Relaxed structures: I4/mcm CoSn2(101) on R-3c InF3(10-14)

3 cells of CoSn2(101) on 2 of InF3(10-14), with [1-1-1] along [1-210]; the film is strained by +3.7% and −4.0% in the plane and +0.0% along its normal. The learned potential PET-MAD placed the film on the substrate, for up to three pairs of terminations. DFT then relaxed up to 6 Å on each side of the interface, with the rest of the substrate held and the rest of the film rigid, and the same atoms of each slab alone.

The interface (18 Co, 84 F, 28 In and 36 Sn atoms), relaxed in r2SCAN+rVV10:
166
Lattice="5.0827 0 0 0 15.343 0 0 0 44.8" pbc="T T F"
F 1.116 3.408 6.506
F 3.954 7.295 6.543
F 1.116 11.08 6.506
F 3.954 14.966 6.543
In 0.065 2.79 8.011
In 5.019 6.635 8.021
In 0.065 10.462 8.011
In 5.019 14.307 8.021
F 0.828 0.858 8.14
F 4.273 4.696 8.115
F 0.828 8.529 8.14
F 4.273 12.367 8.115
F 3.441 2.084 8.928
F 1.65 5.92 8.928
F 3.441 9.755 8.928
F 1.65 13.592 8.928
F 0.933 3.143 9.865
F 4.158 6.971 9.88
F 0.933 10.815 9.865
F 4.158 14.642 9.88
In 2.567 2.33 10.833
In 2.513 6.166 10.836
In 2.567 10.002 10.833
In 2.513 13.838 10.836
F 1.75 0.426 10.857
F 3.331 4.262 10.851
F 1.75 8.097 10.857
F 3.331 11.933 10.851
F 4.245 1.588 11.778
F 0.838 5.421 11.778
F 4.245 9.259 11.778
F 0.838 13.093 11.778
F 1.673 2.641 12.691
F 3.409 6.476 12.691
F 1.673 10.312 12.691
F 3.409 14.148 12.691
In 0 1.873 13.659
F 4.277 3.791 13.659
In 0 5.709 13.659
F 0.805 7.627 13.659
In 0 9.544 13.659
F 4.277 11.462 13.659
In 0 13.38 13.659
F 0.805 15.298 13.659
F 3.409 1.105 14.627
F 1.673 4.941 14.627
F 3.409 8.777 14.627
F 1.673 12.612 14.627
F 0.868 2.172 15.526
F 4.215 6.008 15.526
F 0.868 9.844 15.526
F 4.215 13.68 15.526
In 2.541 1.405 16.494
F 3.347 3.323 16.494
In 2.541 5.24 16.494
F 1.736 7.158 16.494
In 2.541 9.076 16.494
F 3.347 10.994 16.494
In 2.541 12.912 16.494
F 1.736 14.83 16.494
F 4.215 0.637 17.462
F 0.868 4.473 17.462
F 4.215 8.308 17.462
F 0.868 12.144 17.462
F 1.673 1.704 18.36
F 3.409 5.54 18.36
F 1.673 9.376 18.36
F 3.409 13.211 18.36
In 0 0.936 19.329
F 4.277 2.854 19.329
In 0 4.772 19.329
F 0.805 6.69 19.329
In 0 8.608 19.329
F 4.277 10.526 19.329
In 0 12.444 19.329
F 0.805 14.362 19.329
F 3.409 0.169 20.297
F 1.673 4.004 20.297
F 3.409 7.84 20.297
F 1.673 11.676 20.297
F 0.835 1.232 21.202
F 4.214 5.007 21.213
F 0.851 8.921 21.181
F 4.236 12.775 21.186
In 2.529 0.486 22.123
F 3.318 2.394 22.143
F 1.745 6.217 22.068
In 2.511 8.146 22.148
F 3.326 10.067 22.114
In 2.574 11.992 22.125
In 2.531 4.314 22.221
F 1.753 13.9 22.156
F 0.863 11.273 23.05
F 4.205 15.032 23.087
F 4.093 7.308 23.178
F 0.974 3.518 23.355
F 1.496 8.534 23.911
F 1.714 0.708 24.005
F 3.402 12.304 24.008
F 3.447 4.571 24.12
F 0.877 5.856 24.659
F 4.148 9.575 24.747
In 5.047 0.035 24.909
In 0.016 11.436 24.894
F 4.286 2.013 24.966
In 5.003 7.681 25.004
F 0.733 13.405 25.111
In 0.097 3.943 25.219
F 2.993 7.217 25.89
F 1.66 10.541 25.945
F 3.416 14.825 26.113
F 1.544 2.588 26.23
Sn 2.513 5.612 27.16
Sn 1.078 0.787 27.439
Sn 4.239 11.027 27.573
Co 5.063 5.14 27.709
Sn 0.371 7.993 27.85
Co 1.751 10.574 27.895
Co 3.52 0.239 27.966
Sn 3.785 2.815 28.01
Sn 2.104 13.153 28.09
Sn 2.942 8.712 29.26
Sn 1.295 3.646 29.403
Sn 4.701 13.88 29.465
Co 1.472 6.451 29.711
Co 4.984 1.318 29.856
Co 3.215 11.496 29.936
Sn 3.993 5.791 29.985
Sn 2.387 0.678 30.217
Sn 0.649 10.856 30.201
Sn 0.447 8.164 31.43
Sn 3.88 3.125 31.465
Sn 2.17 13.297 31.49
Co 1.304 2.46 31.847
Co 2.958 7.495 31.783
Co 4.682 12.665 31.842
Sn 1.513 5.156 32.1
Sn 3.201 10.177 32.142
Sn 4.918 0.033 32.163
Sn 2.468 0.795 33.563
Sn 4.163 5.91 33.563
Sn 0.774 11.024 33.563
Co 2.671 3.491 33.861
Co 4.365 8.605 33.861
Co 0.976 13.719 33.861
Sn 0.116 2.829 34.253
Sn 1.81 7.944 34.253
Sn 3.505 13.058 34.253
Sn 5.019 0.156 35.532
Sn 1.63 5.27 35.532
Sn 3.324 10.384 35.532
Co 4.122 4.619 35.831
Co 0.733 9.733 35.831
Co 2.427 14.847 35.831
Sn 2.663 2.336 36.324
Sn 4.357 7.45 36.324
Sn 0.969 12.565 36.324
Co 3.92 0.573 37.752
Sn 0.098 3.114 37.804
Co 0.532 5.687 37.752
Sn 1.792 8.228 37.804
Co 2.226 10.802 37.752
Sn 3.486 13.342 37.804
Sn 1.369 0.347 38.334
Sn 3.064 5.462 38.334
Sn 4.758 10.576 38.334

The strained slab of I4/mcm CoSn2(101) alone (18 Co and 36 Sn atoms), relaxed in r2SCAN+rVV10:
54
Lattice="5.0827 0 0 0 15.343 0 0 0 24" pbc="T T F"
Sn 0.91 0.545 6.515
Sn 2.604 5.66 6.515
Sn 4.298 10.774 6.515
Sn 3.858 2.85 7.035
Sn 0.47 7.965 7.035
Sn 2.164 13.079 7.035
Co 3.445 0.273 7.055
Co 0.056 5.388 7.055
Co 1.75 10.501 7.055
Sn 1.307 3.648 8.489
Sn 3.001 8.762 8.489
Sn 4.695 13.877 8.489
Co 4.956 1.364 9.003
Co 1.567 6.478 9.003
Co 3.262 11.593 9.003
Sn 2.373 0.702 9.287
Sn 4.067 5.816 9.286
Sn 0.679 10.931 9.287
Sn 3.892 3.137 10.604
Sn 0.504 8.252 10.604
Sn 2.198 13.366 10.604
Co 1.325 2.468 10.963
Co 3.019 7.583 10.963
Co 4.713 12.697 10.963
Sn 4.939 0.05 11.266
Sn 1.551 5.165 11.266
Sn 3.245 10.279 11.266
Sn 2.502 0.847 12.702
Sn 4.196 5.962 12.702
Sn 0.808 11.076 12.702
Co 2.704 3.543 13
Co 4.398 8.657 13
Co 1.01 13.771 13
Sn 0.149 2.881 13.392
Sn 1.844 7.995 13.392
Sn 3.538 13.11 13.392
Sn 5.052 0.208 14.672
Sn 1.664 5.322 14.672
Sn 3.358 10.437 14.672
Co 4.155 4.671 14.97
Co 0.766 9.785 14.97
Co 2.461 14.899 14.97
Sn 2.696 2.388 15.463
Sn 4.391 7.502 15.463
Sn 1.002 12.617 15.463
Co 3.954 0.625 16.891
Sn 0.131 3.166 16.943
Co 0.565 5.739 16.891
Sn 1.826 8.28 16.943
Co 2.259 10.854 16.891
Sn 3.52 13.394 16.943
Sn 1.403 0.399 17.473
Sn 3.097 5.514 17.473
Sn 4.791 10.628 17.473
